Relaxed crystal structures

Sr2CuZn2P3 (P63/mmc), relaxed in r2SCAN:
{"group": "P6_3/mmc", "cell": {"a": 4.092, "c": 22.655}, "sites": [["Sr", "4e", 0, 0, 0.1565], ["Cu", "2c", "1/3", "2/3", 0.25], ["Zn", "4f", "1/3", "2/3", 0.5405], ["P", "2d", "1/3", "2/3", 0.75], ["P", "4f", "1/3", "2/3", 0.0702]]}

K3AuTe (Cmcm), relaxed in r2SCAN:
{"group": "Cmcm", "cell": {"a": 5.801, "b": 17.22, "c": 7.986}, "sites": [["K", "4a", 0, 0, 0], ["K", "8f", 0, 0.3361, 0.0096], ["Au", "4c", 0, 0.512, 0.25], ["Te", "4c", 0, 0.8291, 0.25]]}

Be2Si2As3P (C2), relaxed in r2SCAN:
{"group": "C2", "cell": {"a": 11.766, "b": 5.286, "c": 5.28, "beta": 116.51}, "sites": [["Be", "4c", 0.1219, 0, 0.8637], ["Si", "4c", 0.1231, 0.514, 0.3791], ["As", "2a", 0, 0.2425, 0], ["As", "4c", 0.2499, 0.2578, 0.7677], ["P", "2b", 0, 0.7693, 0.5]]}

AgIn2SbTe2 (I-4m2), relaxed in r2SCAN:
{"group": "I-4m2", "cell": {"a": 4.589, "c": 19.655}, "sites": [["Ag", "2a", 0, 0, 0], ["In", "4e", 0, 0, 0.3337], ["Sb", "2c", 0, 0.5, 0.25], ["Te", "4f", 0, 0.5, 0.5807]]}

K3AuTe (Pnma), relaxed in r2SCAN:
{"group": "Pnma", "cell": {"a": 9.151, "b": 11.429, "c": 8.089}, "sites": [["Au", "4b", 0, 0, 0.5], ["Te", "4c", 0.1002, 0.25, 0.9667], ["K", "4c", 0.434, 0.25, 0.152], ["K", "8d", 0.318, 0.0689, 0.6722]]}
